Relaxed structures from a DFT study of Ta at the Σ3 (112)[1-10] symmetric tilt grain boundary in fcc Rh

They can include metastable forms and reference structures, such as a clean host or a free molecule. Learned potentials proposed many of the starting structures, and made any amorphous part.

A slab (Rh127Ta), relaxed in r2SCAN with the first 24 atoms held:
128
Lattice="5.3749 6.5829 0 -5.3749 6.5829 0 0 0 36.99" pbc="T T F"
Rh -4.706 7.118 16.522
Rh -2.018 7.118 16.522
Rh 0.669 7.118 16.522
Rh 3.356 7.118 16.522
Rh -0.675 2.756 17.149
Rh 2.013 2.756 17.149
Rh -0.675 9.339 17.149
Rh 2.013 9.339 17.149
Rh -2.019 4.884 17.958
Rh 0.669 4.884 17.958
Rh 3.357 4.884 17.958
Rh 0.669 11.467 17.958
Rh 0.669 1.593 19.028
Rh -2.018 8.175 19.028
Rh 0.669 8.175 19.028
Rh 3.356 8.175 19.028
Rh -3.362 6.047 19.837
Rh -0.675 6.047 19.837
Rh 2.013 6.048 19.837
Rh 4.7 6.047 19.837
Rh -2.019 3.826 20.464
Rh 0.669 3.826 20.464
Rh -2.018 10.409 20.464
Rh 0.669 10.409 20.464
Rh -3.363 5.003 6.496
Rh -0.675 5.003 6.496
Rh 2.012 5.003 6.496
Rh -0.675 11.586 6.496
Rh -4.708 7.145 7.215
Rh -2.021 7.145 7.215
Rh 0.667 7.145 7.215
Rh 3.354 7.145 7.215
Rh -0.676 2.736 7.86
Rh 2.012 2.736 7.86
Rh -0.676 9.319 7.86
Rh 2.012 9.319 7.86
Rh -2.019 4.94 8.713
Rh 0.668 4.94 8.713
Rh 3.356 4.94 8.713
Rh 0.668 11.523 8.713
Rh -3.364 7.163 9.508
Rh -0.676 7.163 9.508
Rh 2.011 7.163 9.508
Rh 4.699 7.163 9.509
Rh -2.019 2.761 10.22
Rh 0.669 2.761 10.22
Rh -2.019 9.344 10.22
Rh 0.669 9.344 10.22
Rh -3.362 4.942 11.011
Rh -0.675 4.942 11.011
Rh 2.013 4.942 11.011
Rh -0.675 11.525 11.011
Rh -4.706 7.135 11.807
Rh -2.019 7.135 11.808
Rh 0.669 7.135 11.807
Rh 3.356 7.135 11.807
Rh -0.675 2.758 12.542
Rh 2.013 2.757 12.543
Rh -0.675 9.34 12.543
Rh 2.013 9.34 12.542
Rh -2.019 4.953 13.347
Rh 0.669 4.953 13.348
Rh 3.356 4.953 13.347
Rh 0.669 11.536 13.348
Rh -3.363 7.14 14.149
Rh -0.675 7.14 14.149
Rh 2.013 7.14 14.148
Rh 4.7 7.14 14.148
Rh -2.018 2.742 14.848
Rh 0.669 2.742 14.849
Rh -2.018 9.325 14.848
Rh 0.669 9.325 14.849
Rh -3.362 4.951 15.678
Rh -0.675 4.951 15.678
Rh 2.013 4.951 15.678
Rh -0.675 11.534 15.678
Rh -0.675 1.659 21.307
Rh -3.361 8.243 21.305
Rh -0.676 8.243 21.305
Rh 2.012 8.242 21.308
Rh -4.704 6.031 22.137
Rh -2.019 6.037 22.14
Rh 0.667 6.03 22.137
Rh 3.356 6.035 22.143
Rh 2.013 3.847 22.84
Rh -0.676 3.851 22.838
Rh -0.675 10.43 22.84
Rh 2.013 10.434 22.839
Rh 0.659 1.663 23.618
Rh -2.019 8.244 23.643
Rh 0.677 8.246 23.618
Rh 3.356 8.242 23.644
Rh -3.359 6.048 24.445
Rh -0.678 6.048 24.445
Rh 2.008 6.047 24.45
Rh 4.705 6.046 24.45
Rh -2.018 3.821 25.169
Rh 0.669 3.844 25.185
Rh -2.019 10.417 25.187
Rh 0.669 10.427 25.186
Rh -0.675 1.649 25.982
Rh -3.36 8.236 25.976
Rh -0.677 8.236 25.975
Rh 2.012 8.232 25.983
Rh -4.685 6.075 26.761
Rh -2.019 6.06 26.789
Rh 0.648 6.075 26.762
Rh 3.356 6.054 26.771
Rh -0.674 3.869 27.479
Rh 2.017 3.863 27.494
Rh -0.681 10.446 27.494
Rh 2.01 10.452 27.479
Rh 0.683 1.643 28.289
Rh 0.653 8.227 28.29
Rh 3.356 8.233 28.283
Ta -2.019 8.262 28.361
Rh -3.372 6.008 29.123
Rh -0.668 6.008 29.123
Rh 1.998 6.025 29.115
Rh 4.711 6.026 29.113
Rh -2.02 3.846 29.761
Rh 0.689 3.817 29.8
Rh 0.645 10.401 29.801
Rh -2.02 10.455 29.828
Rh -0.696 1.697 30.5
Rh -3.373 8.279 30.543
Rh -0.665 8.28 30.544
Rh 2.033 8.282 30.499

A slab (Rh127Ta), relaxed in r2SCAN with the first 24 atoms held:
128
Lattice="5.3749 6.5829 0 -5.3749 6.5829 0 0 0 36.99" pbc="T T F"
Rh -4.706 7.118 16.522
Rh -2.018 7.118 16.522
Rh 0.669 7.118 16.522
Rh 3.356 7.118 16.522
Rh -0.675 2.756 17.149
Rh 2.013 2.756 17.149
Rh -0.675 9.339 17.149
Rh 2.013 9.339 17.149
Rh -2.019 4.884 17.958
Rh 0.669 4.884 17.958
Rh 3.357 4.884 17.958
Rh 0.669 11.467 17.958
Rh 0.669 1.593 19.028
Rh -2.018 8.175 19.028
Rh 0.669 8.175 19.028
Rh 3.356 8.175 19.028
Rh -3.362 6.047 19.837
Rh -0.675 6.047 19.837
Rh 2.013 6.048 19.837
Rh 4.7 6.047 19.837
Rh -2.019 3.826 20.464
Rh 0.669 3.826 20.464
Rh -2.018 10.409 20.464
Rh 0.669 10.409 20.464
Rh -3.363 4.999 6.492
Rh -0.676 4.999 6.492
Rh 2.011 4.999 6.492
Rh -0.676 11.582 6.492
Rh -4.708 7.142 7.211
Rh -2.021 7.142 7.211
Rh 0.666 7.142 7.211
Rh 3.354 7.142 7.211
Rh -0.676 2.733 7.855
Rh 2.011 2.733 7.855
Rh -0.676 9.316 7.855
Rh 2.011 9.316 7.855
Rh -2.02 4.938 8.709
Rh 0.668 4.938 8.709
Rh 3.355 4.938 8.709
Rh 0.668 11.521 8.71
Rh -3.364 7.161 9.505
Rh -0.676 7.161 9.505
Rh 2.011 7.161 9.505
Rh 4.698 7.161 9.505
Rh -2.019 2.759 10.217
Rh 0.668 2.759 10.217
Rh -2.019 9.342 10.217
Rh 0.668 9.342 10.217
Rh -3.362 4.94 11.008
Rh -0.675 4.94 11.008
Rh 2.012 4.94 11.008
Rh -0.675 11.523 11.008
Rh -4.706 7.133 11.805
Rh -2.019 7.133 11.805
Rh 0.669 7.133 11.805
Rh 3.356 7.133 11.805
Rh -0.675 2.756 12.541
Rh 2.013 2.756 12.54
Rh -0.675 9.338 12.54
Rh 2.013 9.339 12.54
Rh -2.019 4.952 13.346
Rh 0.668 4.952 13.346
Rh 3.356 4.952 13.346
Rh 0.668 11.535 13.346
Rh -3.362 7.139 14.147
Rh -0.675 7.139 14.146
Rh 2.012 7.139 14.146
Rh 4.7 7.139 14.147
Rh -2.019 2.741 14.847
Rh 0.669 2.741 14.848
Rh -2.019 9.324 14.847
Rh 0.669 9.324 14.847
Rh -3.362 4.95 15.678
Rh -0.675 4.95 15.678
Rh 2.012 4.95 15.678
Rh -0.675 11.534 15.678
Rh -0.675 1.656 21.309
Rh -3.364 8.242 21.308
Rh -0.675 8.242 21.307
Rh 2.014 8.242 21.308
Rh -4.708 6.03 22.136
Rh -2.018 6.031 22.132
Rh 0.668 6.03 22.132
Rh 3.358 6.03 22.136
Rh -0.675 3.842 22.844
Rh 2.014 3.844 22.842
Rh -0.675 10.431 22.847
Rh 2.011 10.426 22.842
Rh 0.669 1.656 23.644
Rh -2.018 8.243 23.64
Rh 0.668 8.243 23.64
Rh 3.356 8.239 23.644
Rh -3.348 6.045 24.417
Rh -0.675 6.043 24.44
Rh 1.998 6.045 24.418
Rh 4.7 6.047 24.453
Rh -2.022 3.839 25.191
Rh 0.673 3.839 25.191
Rh -2.018 10.427 25.186
Rh 0.668 10.427 25.186
Rh -0.675 1.646 25.988
Rh -3.359 8.227 25.98
Rh -0.674 8.208 25.973
Rh 2.01 8.227 25.98
Rh -2.025 6.044 26.762
Rh 0.674 6.044 26.762
Rh -4.722 6.05 26.792
Rh 3.372 6.05 26.793
Rh -0.677 3.875 27.49
Rh 2.033 3.877 27.491
Rh -0.676 10.446 27.499
Rh 1.989 10.461 27.491
Rh 0.673 1.647 28.286
Rh -2.017 8.214 28.279
Rh 0.667 8.214 28.279
Rh 3.351 8.23 28.285
Rh -3.376 6.006 29.126
Rh 2.024 6.005 29.125
Rh -0.676 6.012 29.151
Ta 4.699 6.059 29.181
Rh -2.032 3.845 29.776
Rh 0.679 3.846 29.777
Rh -2.021 10.413 29.805
Rh 0.667 10.412 29.805
Rh -3.386 8.231 30.515
Rh 2.035 8.232 30.515
Rh -0.675 8.27 30.499
Rh -0.676 1.636 30.552
